Relaxed structures from a DFT study of interstitial O near the interface of amorphous HfO2 on amorphous InGaZnO4

They can include metastable forms and reference structures, such as a clean host or a free molecule. Learned potentials proposed many of the starting structures, and made any amorphous part.

A periodic cell (Ga20Hf40In20O161Zn20, charge -1, net moment 1 μB), relaxed in HSE06:
261
Lattice="11 0 0 0 11 0 0 0 26.3517" pbc="T T T"
O 7.933 1.066 0.071
O 6.06 8.412 0.114
In 1.718 9.312 0.244
O 4.359 5.732 0.436
O 5.195 0.096 0.497
Ga 0.86 4.322 0.708
O 3.434 8.28 0.67
In 9.607 2.104 0.922
O 10.38 5.592 0.856
Zn 5.22 2.034 1.019
O 0.188 7.957 1.122
O 7.664 9.784 1.518
Zn 6.958 7.461 1.585
O 7.179 5.401 1.678
In 4.842 9.561 1.814
In 1.879 1.024 1.894
In 9.694 9.514 1.866
O 0.733 10.282 1.858
Zn 7.268 0.6 2.05
O 0.738 2.82 1.977
O 1.829 5.357 1.977
O 3.627 2.145 2.208
Ga 8.998 5.496 2.197
In 3.622 6.604 2.194
O 8.763 7.429 2.31
O 6.591 2.409 2.403
Ga 0.64 6.757 2.463
O 9.228 3.658 2.626
O 9.249 0.87 2.676
O 5.342 7.741 2.777
O 3.196 10.436 2.817
Zn 2.943 3.776 2.9
Zn 6.189 4.215 2.933
O 1.971 7.82 3.108
O 5.843 10.835 3.388
O 4.487 4.894 3.467
O 10.448 5.915 3.62
Ga 1.625 9.614 3.563
Zn 4.226 0.921 3.708
In 0.084 3.834 3.784
Zn 8.141 2.448 3.853
O 10.266 9.275 3.924
O 1.196 0.604 4.09
O 7.625 5.984 4.546
In 9.081 7.582 4.516
In 10.168 0.352 4.591
O 1.969 4.011 4.573
In 5.762 7.185 4.746
Ga 6.818 10.375 4.847
O 3.653 6.845 4.942
O 6.756 3.279 5.04
O 7.255 8.643 4.979
O 8.148 0.665 5.237
O 10.172 2.639 5.185
O 3.716 1.694 5.391
O 2.036 9.436 5.413
In 3.595 4.851 5.546
Ga 7.221 4.817 5.911
In 1.984 0.617 6.079
Zn 5.402 2.161 6.066
Ga 2.965 8.027 6.12
O 5.936 0.088 6.313
O 5.595 5.618 6.303
O 9.872 7.484 6.463
O 10.926 10.726 6.484
O 4.708 8.49 6.708
Zn 0.339 8.778 6.768
Ga 10.587 3.046 6.939
Ga 7.694 0.978 7.087
O 0.021 4.759 7.418
O 8.279 4.891 7.417
O 1.773 7.42 7.355
Ga 4.826 10.16 7.463
O 0.957 1.915 7.576
O 3.242 4.507 7.55
Ga 9.711 6.085 7.603
O 6.435 2.245 7.706
Zn 5.49 6.975 7.719
O 3.08 10.709 7.692
O 9.147 2.168 7.761
Zn 1.691 5.606 8.092
O 8.402 10.582 8.051
In 10.34 0.369 8.413
O 7.114 7.307 8.678
O 0.534 9.521 8.822
In 7.743 3.456 8.949
O 5.694 10.436 9.024
Zn 1.986 2.271 9.138
O 4.431 6.446 9.232
Ga 4.147 4.54 9.251
O 10.178 6.65 9.344
In 7.484 9.212 9.269
Ga 2.307 10.005 9.252
Zn 5.434 1.398 9.466
O 3.884 2.691 9.533
O 6.041 4.498 9.973
O 3.567 8.917 10.001
O 2.325 5.399 10.082
Ga 10.822 8.332 10.069
O 2.09 0.481 10.262
O 7.103 1.966 10.313
O 10.029 0.909 10.353
In 6.246 6.616 10.529
Ga 3.077 7.139 10.517
O 8.927 3.953 10.64
O 9.19 9.006 10.572
Ga 9.537 5.679 10.807
O 1.316 2.778 10.905
O 1.325 7.883 11.032
O 6.393 8.79 11.071
Ga 4.829 9.847 11.115
O 4.929 0.675 11.295
In 8.294 0.688 11.371
Zn 0.585 0.645 11.528
In 3.295 1.88 11.582
Ga 1.632 4.418 11.636
O 8.078 6.452 11.586
Zn 6.726 3.357 11.728
O 4.465 6.763 11.831
O 10.926 5.2 11.915
O 3.419 3.958 12.113
O 0.203 9.929 12.446
In 9.815 3.249 12.536
In 8.513 8.421 12.53
O 4.161 9.45 12.806
O 7.907 2.155 12.917
Ga 4.378 5.269 12.861
Ga 0.971 8.337 12.926
O 8.052 10.48 12.974
O 10.814 1.584 13.124
O 6.05 4.5 13.14
O 10.312 7.496 13.342
O 2.609 1.145 13.386
O 1.912 6.732 13.417
Zn 5.46 8.333 13.538
O 1.136 3.938 13.62
Zn 7.525 5.78 13.751
O 7.139 7.645 13.833
O 9.219 4.699 13.925
Zn 10.188 10.726 13.863
Hf 0.145 5.734 14.127
Zn 3.151 10.396 14.117
Hf 7.326 0.971 14.643
Hf 1.406 2.164 14.612
O 4.165 5.631 14.664
O 1.797 8.909 14.695
O 5.608 2.22 15.053
Hf 2.907 7.239 15.235
O 0.468 0.179 15.308
O 10.526 2.92 15.413
O 4.657 8.281 15.366
O 8.852 10.886 15.368
Hf 5.296 4.157 15.469
O 7.076 5.109 15.678
O 5.984 10.811 15.747
O 8.207 2.316 15.829
O 1.579 5.781 15.775
O 3.21 2.963 15.866
O 10.098 5.978 15.913
O 3.14 10.927 16.011
Hf 8.948 4.29 16.101
Hf 4.52 1.249 16.549
Hf 9.93 1.186 16.492
O 0.918 2.058 16.648
Hf 1.258 9.824 16.707
Hf 5.847 9.01 16.805
O 7.517 8.001 16.946
O 2.375 7.954 17.13
O 10.766 8.264 17.118
O 5.294 4.277 17.427
Hf 0.528 6.39 17.396
O 10.99 4.279 17.574
Hf 1.959 3.405 17.713
O 10.503 10.657 17.782
O 8.318 4.652 17.948
O 5.088 7.418 17.934
O 5.892 1.476 18.068
Hf 9.041 8.753 18.141
Hf 6.732 6.1 18.156
O 9.434 1.991 18.29
O 3.503 2.137 18.29
O 2.225 10.345 18.373
O 5.074 9.948 18.497
O 7.954 10.408 18.534
O 2.121 5.302 18.58
Hf 3.502 8.544 19.01
O 1.181 2.358 19.237
Hf 5.276 3.184 19.207
Hf 9.935 3.78 19.248
O 8.117 7.197 19.223
O 10.574 6.138 19.283
Hf 9.695 0.423 19.633
Hf 6.34 0.243 19.741
O 5.85 5.292 19.724
O 1.635 7.857 19.727
Hf 2.597 0.859 19.775
O 9.983 9.058 19.948
O 6.885 2.506 20.213
O 4.613 1.28 20.42
Hf 1.372 5.872 20.388
O 8.646 4.744 20.464
O 0.533 0.2 20.624
O 4.241 7.594 20.645
O 3.035 9.938 20.636
O 9.719 2.224 20.738
O 4.163 3.812 20.794
O 8.128 0.16 20.915
O 0.354 4.203 20.86
Hf 9.249 6.613 20.894
Hf 0.764 9.169 21.072
O 6.02 9.885 21.428
O 2.356 1.926 21.563
Hf 4.682 5.714 21.574
O 0.136 7.068 21.746
Hf 0.444 2.313 21.792
Hf 7.628 3.559 21.756
O 7.969 7.797 21.887
O 2.554 5.948 21.992
Hf 4.207 9.214 22.25
O 6.519 5.2 22.272
Hf 4.191 2.331 22.361
Hf 7.923 9.754 22.377
O 2.087 8.702 22.611
O 10.092 9.556 22.573
O 8.925 5.531 22.824
O 4.112 0.209 22.871
O 6.236 2.448 22.915
O 5.105 7.371 23.075
O 8.799 2.833 23.249
O 4.166 4.284 23.22
O 0.58 0.837 23.436
Hf 1.545 6.974 23.444
O 0.452 3.396 23.523
Hf 7.242 6.705 23.552
O 8.521 0.098 24.014
O 7.245 8.765 24.102
O 3.305 2.103 24.344
Hf 9.723 4.393 24.323
Hf 10.418 10.43 24.364
O 3.986 9.251 24.507
O 6.146 0.325 24.615
Hf 7.386 1.97 24.561
O 0.097 6.025 24.566
O 2.956 6.353 24.701
Hf 4.15 0.222 24.89
O 5.894 5.851 24.9
O 0.624 8.633 24.893
Hf 1.215 2.058 24.965
Hf 3.991 4.355 25.181
O 8.507 6.383 25.212
Hf 4.586 7.42 25.32
O 8.22 3.634 25.532
O 5.545 3.114 25.795
Hf 10.162 7.273 25.837
Hf 7.297 10.013 25.782
O 10.836 0.788 25.924
O 10.731 3.31 25.922
O 9.315 9.245 25.889
O 2.244 3.697 25.998
O 2.395 0.345 26.126
Zn 6.814 4.769 26.242

A periodic cell (Ga20Hf40In20O161Zn20, charge +1, net moment 1 μB), relaxed in HSE06:
261
Lattice="11 0 0 0 11 0 0 0 26.3517" pbc="T T T"
O 7.894 1.011 0.053
O 6.074 8.376 0.086
In 1.719 9.29 0.264
O 5.172 0.067 0.484
O 4.374 5.715 0.454
Ga 0.862 4.314 0.743
O 3.441 8.265 0.684
In 9.522 2.133 0.909
O 10.369 5.576 0.876
Zn 5.23 2.002 1.038
O 0.193 7.951 1.124
O 7.646 9.755 1.51
Zn 6.977 7.479 1.599
O 7.181 5.401 1.696
In 4.831 9.558 1.834
In 1.877 1.022 1.941
In 9.696 9.549 1.865
O 0.741 10.278 1.852
O 0.784 2.839 2.019
O 1.838 5.371 1.976
Zn 7.273 0.57 2.062
O 3.645 2.127 2.217
Ga 8.994 5.489 2.23
In 3.628 6.594 2.235
O 8.789 7.434 2.292
O 6.633 2.402 2.375
Ga 0.641 6.756 2.471
O 9.265 0.825 2.629
O 9.232 3.64 2.637
O 5.356 7.742 2.771
O 3.192 10.422 2.839
Zn 2.929 3.752 2.908
Zn 6.185 4.197 2.93
O 1.97 7.817 3.119
O 5.846 10.836 3.386
O 4.482 4.876 3.454
O 10.449 5.912 3.627
Ga 1.603 9.602 3.573
Zn 4.226 0.907 3.724
In 0.095 3.843 3.802
Zn 8.137 2.454 3.865
O 10.307 9.286 3.917
O 1.206 0.609 4.087
O 7.652 6.003 4.532
In 9.107 7.601 4.503
In 10.177 0.372 4.576
O 1.979 4.026 4.589
In 5.793 7.214 4.743
Ga 6.837 10.393 4.841
O 3.683 6.858 4.919
O 6.742 3.302 5.022
O 7.289 8.666 4.967
O 8.159 0.701 5.21
O 10.178 2.637 5.183
O 3.722 1.698 5.394
O 2.029 9.429 5.425
In 3.626 4.861 5.525
Ga 7.234 4.834 5.89
In 1.996 0.628 6.074
Zn 5.401 2.182 6.069
Ga 2.995 8.031 6.109
O 5.965 0.116 6.306
O 5.62 5.645 6.294
O 9.91 7.503 6.441
O 10.939 10.751 6.463
O 4.742 8.513 6.679
Zn 0.38 8.795 6.723
Ga 10.607 3.049 6.929
Ga 7.707 1.003 7.073
O 0.043 4.764 7.397
O 8.291 4.912 7.399
O 1.817 7.419 7.358
Ga 4.857 10.18 7.446
O 3.279 4.485 7.531
O 0.977 1.927 7.573
Ga 9.736 6.09 7.552
O 6.446 2.27 7.701
Zn 5.541 7.011 7.695
O 3.112 10.721 7.676
O 9.161 2.191 7.761
Zn 1.726 5.594 8.032
O 8.424 10.603 8.024
In 10.364 0.381 8.384
O 7.134 7.351 8.697
O 0.578 9.539 8.784
In 7.761 3.479 8.924
O 5.715 10.45 9.015
Zn 2.018 2.29 9.121
Ga 4.187 4.564 9.213
O 4.447 6.472 9.181
Ga 2.348 10.034 9.236
O 10.164 6.666 9.298
In 7.509 9.263 9.267
Zn 5.464 1.393 9.476
O 3.919 2.724 9.561
O 6.063 4.539 9.984
O 2.352 5.411 10.05
Ga 10.833 8.325 9.966
O 3.58 8.95 10.049
O 2.124 0.516 10.234
O 10.075 0.888 10.331
O 7.125 2.002 10.304
In 6.242 6.667 10.519
Ga 3.097 7.154 10.452
O 9.249 9.038 10.569
O 8.922 4.002 10.651
Ga 9.537 5.732 10.777
O 1.326 2.803 10.895
O 1.309 7.881 10.981
O 6.447 8.828 11.093
Ga 4.856 9.843 11.182
O 4.946 0.675 11.316
In 8.36 0.789 11.38
Zn 0.628 0.667 11.503
In 3.335 1.924 11.559
Ga 1.627 4.459 11.566
O 8.084 6.488 11.598
Zn 6.762 3.445 11.685
O 4.451 6.777 11.772
O 10.942 5.296 11.882
O 3.38 3.996 12.209
In 9.819 3.345 12.54
In 8.473 8.505 12.479
O 0.402 10.02 12.612
Ga 0.956 8.318 12.82
O 7.901 2.26 12.913
Ga 4.373 5.343 12.856
O 4.216 9.451 12.891
O 8.044 10.562 12.966
O 10.677 1.566 13.056
O 6.11 4.617 13.143
O 2.48 1.11 13.258
O 10.307 7.553 13.325
O 1.948 6.857 13.476
O 1.009 3.977 13.567
Zn 7.653 5.897 13.639
Zn 5.543 8.518 13.81
O 7.191 7.717 13.868
Zn 10.239 10.741 13.926
O 9.229 4.768 13.971
Zn 2.996 10.399 14.002
Hf 0.206 5.821 14.124
Hf 1.248 2.163 14.446
Hf 7.351 1.017 14.59
O 4.262 5.7 14.685
O 5.599 2.297 14.859
O 1.834 8.979 14.902
Hf 5.558 4.264 15.298
Hf 2.997 7.315 15.315
O 8.902 10.93 15.341
O 0.576 0.351 15.5
O 10.627 2.839 15.547
O 4.695 8.437 15.574
O 8.182 2.354 15.838
O 2.725 2.631 15.774
O 1.698 5.753 15.785
O 5.997 10.94 15.784
O 3.261 0.026 15.949
O 7.152 5.207 15.917
O 10.231 5.99 15.923
Hf 9.171 4.251 16.09
Hf 4.669 1.5 16.53
Hf 9.887 1.215 16.564
Hf 1.171 9.758 16.786
O 7.648 7.963 16.866
O 4.838 3.663 17.033
Hf 6.037 9.166 17.034
O 2.416 7.835 17.22
O 10.829 8.213 17.159
Hf 0.656 6.354 17.438
Hf 2.049 3.412 17.526
O 0.921 1.652 17.605
O 0.114 4.215 17.556
O 10.307 10.556 17.789
O 8.571 4.655 17.934
Hf 7.03 6.157 17.976
O 5.295 7.493 18.014
O 5.914 1.454 18.083
Hf 9.069 8.75 18.127
O 9.346 1.924 18.375
O 3.419 2.106 18.359
O 7.574 10.129 18.37
O 2.209 10.221 18.375
O 2.23 5.221 18.595
O 4.939 9.986 18.601
O 0.965 2.165 18.961
Hf 3.575 8.429 19.026
O 6.007 4.995 19.148
Hf 5.264 3.157 19.165
O 8.265 7.162 19.213
Hf 10 3.722 19.257
O 10.654 6.021 19.318
Hf 9.818 0.381 19.718
O 1.658 7.77 19.74
Hf 6.321 0.21 19.778
Hf 2.672 0.706 19.79
O 10.014 9.122 19.938
O 6.852 2.413 20.249
Hf 1.431 5.782 20.398
O 4.595 1.223 20.453
O 8.715 4.645 20.499
O 0.642 0.147 20.647
O 3.067 9.844 20.647
O 4.227 7.441 20.676
O 8.16 0.042 20.791
O 9.799 2.139 20.814
O 4.293 3.864 20.827
O 0.5 4.03 20.768
Hf 9.282 6.528 20.936
Hf 0.797 9.084 21.08
O 2.341 1.995 21.397
O 6.024 9.869 21.476
Hf 7.556 3.534 21.747
Hf 4.564 5.704 21.792
O 0.138 7.016 21.752
Hf 0.457 2.248 21.923
O 7.996 7.757 21.865
O 6.503 5.241 22.146
O 2.479 5.869 22.093
Hf 4.204 9.204 22.309
Hf 4.163 2.309 22.365
Hf 7.953 9.709 22.366
O 2.098 8.652 22.627
O 10.119 9.543 22.563
O 8.91 5.516 22.848
O 4.053 0.191 22.868
O 6.173 2.445 22.928
O 5.081 7.361 23.136
O 8.714 2.856 23.278
O 4.127 4.259 23.281
O 0.635 0.797 23.477
Hf 1.502 6.959 23.519
O 0.417 3.376 23.575
Hf 7.248 6.687 23.555
O 8.516 0.073 23.98
O 7.281 8.722 24.079
O 3.269 2.074 24.321
Hf 9.686 4.369 24.382
Hf 10.402 10.403 24.385
O 3.972 9.24 24.526
O 6.122 0.284 24.59
Hf 7.323 1.955 24.59
O 0.055 6.002 24.602
O 2.936 6.335 24.737
Hf 4.125 0.212 24.908
O 5.887 5.797 24.878
O 0.61 8.602 24.908
Hf 1.209 2.023 25.044
O 8.482 6.31 25.235
Hf 3.993 4.33 25.253
Hf 4.581 7.395 25.357
O 8.234 3.561 25.632
O 5.55 3.06 25.783
Hf 7.282 9.987 25.776
O 10.784 0.772 25.924
Hf 10.129 7.251 25.882
O 9.299 9.223 25.882
O 10.737 3.297 25.963
O 2.253 3.657 26.042
O 2.37 0.351 26.134
Zn 6.846 4.787 26.254

A periodic cell (Ga20Hf40In20O161Zn20, charge -1, net moment 1 μB), relaxed in HSE06:
261
Lattice="11 0 0 0 11 0 0 0 26.3517" pbc="T T T"
O 7.857 1.044 0.063
O 6.042 8.407 0.113
In 1.71 9.31 0.23
O 4.374 5.717 0.43
O 5.165 0.088 0.477
Ga 0.883 4.334 0.718
O 3.422 8.271 0.663
In 9.503 2.164 0.861
O 10.399 5.614 0.893
Zn 5.226 2.024 0.997
O 0.186 7.977 1.117
O 7.652 9.774 1.52
Zn 6.969 7.49 1.591
O 7.184 5.418 1.687
In 4.828 9.557 1.802
In 1.878 1.036 1.893
In 9.697 9.546 1.852
O 0.738 10.294 1.85
O 0.81 2.864 2.012
O 1.848 5.381 1.974
Zn 7.262 0.591 2.055
O 3.646 2.143 2.197
Ga 9 5.511 2.216
In 3.63 6.602 2.185
O 8.774 7.443 2.313
O 6.605 2.422 2.37
Ga 0.638 6.765 2.451
O 9.245 0.896 2.647
O 9.239 3.67 2.622
O 5.343 7.746 2.777
O 3.199 10.439 2.815
Zn 2.93 3.766 2.897
Zn 6.176 4.217 2.899
O 1.968 7.826 3.111
O 5.848 10.841 3.385
O 4.486 4.886 3.462
O 10.459 5.928 3.633
Ga 1.627 9.617 3.556
Zn 4.23 0.925 3.698
Zn 8.147 2.457 3.825
In 0.097 3.852 3.787
O 10.274 9.3 3.915
O 1.212 0.606 4.088
O 7.647 5.992 4.54
In 9.1 7.6 4.509
In 10.183 0.374 4.576
O 1.982 4.017 4.59
In 5.78 7.185 4.74
Ga 6.834 10.378 4.835
O 3.673 6.844 4.941
O 6.778 3.273 5.033
O 7.269 8.647 4.976
O 8.168 0.665 5.227
O 10.196 2.642 5.183
O 3.738 1.692 5.391
O 2.05 9.434 5.414
In 3.618 4.849 5.541
Ga 7.245 4.816 5.894
In 2.009 0.613 6.072
Zn 5.43 2.155 6.056
Ga 2.99 8.028 6.117
O 5.965 0.088 6.31
O 5.624 5.618 6.303
O 9.901 7.495 6.452
O 10.948 10.737 6.479
O 4.738 8.479 6.71
Zn 0.369 8.787 6.753
Ga 10.623 3.045 6.931
Ga 7.73 0.971 7.077
O 0.055 4.758 7.418
O 8.313 4.893 7.399
O 1.804 7.425 7.361
Ga 4.864 10.151 7.457
O 0.992 1.916 7.572
O 3.279 4.515 7.556
Ga 9.747 6.087 7.579
O 6.468 2.239 7.699
Zn 5.535 6.971 7.724
O 3.119 10.703 7.683
O 9.183 2.166 7.757
O 8.44 10.58 8.048
Zn 1.727 5.611 8.086
In 10.376 0.37 8.412
O 7.159 7.3 8.692
O 0.578 9.521 8.818
In 7.782 3.455 8.929
O 5.737 10.419 9.017
Zn 2.027 2.268 9.126
O 4.485 6.443 9.249
Ga 2.354 9.996 9.241
Ga 4.189 4.541 9.251
O 10.225 6.663 9.319
In 7.534 9.209 9.27
Zn 5.494 1.388 9.448
O 3.932 2.687 9.521
O 6.088 4.492 9.986
O 3.611 8.912 10.007
O 2.372 5.407 10.089
Ga 10.879 8.325 10.06
O 2.127 0.475 10.246
O 7.159 1.966 10.301
O 10.07 0.893 10.361
In 6.298 6.612 10.548
Ga 3.13 7.139 10.537
O 8.973 3.97 10.61
O 9.251 9.007 10.581
Ga 9.587 5.697 10.777
O 1.361 2.771 10.897
O 1.37 7.898 11.058
O 6.451 8.79 11.077
Ga 4.882 9.84 11.117
O 4.995 0.667 11.278
In 8.336 0.705 11.393
Zn 0.628 0.615 11.525
In 3.356 1.864 11.545
Ga 1.678 4.416 11.615
O 8.143 6.452 11.6
Zn 6.762 3.372 11.707
O 10.968 5.222 11.884
O 4.515 6.744 11.853
O 3.482 3.939 12.113
In 9.836 3.277 12.49
In 8.58 8.456 12.533
O 0.256 9.946 12.525
O 4.22 9.433 12.804
O 7.92 2.185 12.915
Ga 4.438 5.243 12.883
Ga 1.026 8.339 12.956
O 8.096 10.51 13.009
O 10.767 1.583 13.106
O 6.161 4.55 13.144
O 2.614 1.04 13.287
O 10.368 7.49 13.345
O 1.984 6.727 13.445
O 1.162 3.938 13.537
Zn 5.524 8.319 13.539
Zn 7.718 5.821 13.739
O 7.219 7.66 13.826
Zn 10.252 10.745 13.926
O 9.35 4.653 13.977
Hf 0.215 5.739 14.125
Zn 3.214 10.35 14.139
Hf 1.402 2.142 14.442
Hf 7.422 0.993 14.674
O 4.245 5.557 14.703
O 1.83 8.883 14.743
O 5.639 2.28 15.075
Hf 2.971 7.181 15.268
O 0.613 0.297 15.386
Hf 5.63 4.256 15.411
O 4.705 8.245 15.351
O 8.965 10.929 15.397
O 7.306 5.212 15.693
O 6.055 10.847 15.732
O 8.402 2.371 15.777
O 2.872 2.681 15.794
O 10.983 2.885 15.751
O 1.642 5.688 15.807
O 10.196 6.032 15.902
O 3.277 10.787 16.054
Hf 9.181 4.279 16.186
Hf 4.485 1.293 16.511
Hf 10.062 1.192 16.59
Hf 1.31 9.824 16.732
Hf 5.855 9.043 16.806
O 7.539 8.074 16.925
O 2.404 7.873 17.134
O 10.832 8.268 17.146
O 5.34 4.249 17.336
Hf 0.607 6.415 17.436
Hf 1.714 3.309 17.453
O 1.074 1.378 17.609
O 10.872 4.321 17.6
O 10.349 10.544 17.819
O 5.117 7.4 17.913
O 5.782 1.458 18.039
O 8.324 4.618 17.968
Hf 9.056 8.772 18.132
Hf 6.763 6.089 18.173
O 9.402 1.997 18.334
O 3.408 2.284 18.257
O 2.285 10.181 18.402
O 5.088 9.899 18.537
O 2.074 5.166 18.56
O 7.903 10.393 18.612
Hf 3.532 8.492 19.012
Hf 5.162 3.199 19.155
O 8.116 7.175 19.201
O 0.993 2.547 19.316
Hf 9.893 3.81 19.328
O 10.585 6.088 19.312
Hf 2.457 0.874 19.646
Hf 9.589 0.429 19.655
O 5.816 5.26 19.695
O 1.651 7.766 19.7
Hf 6.255 0.238 19.761
O 9.964 8.907 19.989
O 6.778 2.462 20.163
O 4.479 1.257 20.349
Hf 1.388 5.781 20.378
O 0.47 0.181 20.536
O 8.612 4.777 20.533
O 2.947 9.927 20.646
O 4.247 7.585 20.668
O 9.616 2.236 20.803
O 4.123 3.817 20.796
Hf 9.262 6.683 20.907
O 8.059 0.183 20.959
O 0.309 4.189 20.954
Hf 0.794 9.124 21.028
O 5.962 9.902 21.442
O 2.267 1.916 21.479
Hf 4.675 5.698 21.593
Hf 7.548 3.494 21.701
O 0.163 7.061 21.749
Hf 0.371 2.283 21.835
O 7.897 7.811 21.861
O 2.555 5.935 21.994
Hf 4.156 9.212 22.245
Hf 4.109 2.303 22.318
O 6.52 5.173 22.276
Hf 7.878 9.76 22.395
O 2.06 8.687 22.618
O 10.042 9.566 22.567
O 4.046 0.204 22.853
O 6.159 2.399 22.871
O 8.965 5.653 22.872
O 5.088 7.364 23.091
O 4.146 4.266 23.212
O 8.677 2.911 23.282
O 0.556 0.829 23.437
Hf 1.526 6.955 23.44
O 0.384 3.378 23.547
Hf 7.245 6.699 23.543
O 8.485 0.101 24.026
O 7.247 8.741 24.119
O 3.252 2.092 24.309
Hf 9.686 4.414 24.344
Hf 10.38 10.423 24.358
O 3.953 9.247 24.505
O 6.105 0.299 24.584
Hf 7.281 1.992 24.576
O 0.094 6.02 24.599
O 2.952 6.333 24.7
Hf 4.111 0.22 24.869
O 5.89 5.828 24.885
O 0.597 8.633 24.89
Hf 1.182 2.059 24.984
Hf 3.994 4.349 25.169
O 8.487 6.325 25.268
Hf 4.579 7.41 25.304
O 8.248 3.577 25.637
O 5.562 3.069 25.732
Hf 7.271 10.014 25.779
O 10.775 0.814 25.917
O 10.742 3.344 25.948
Hf 10.147 7.272 25.853
O 9.293 9.241 25.893
O 2.255 3.683 25.999
O 2.36 0.355 26.115
Zn 6.863 4.821 26.232
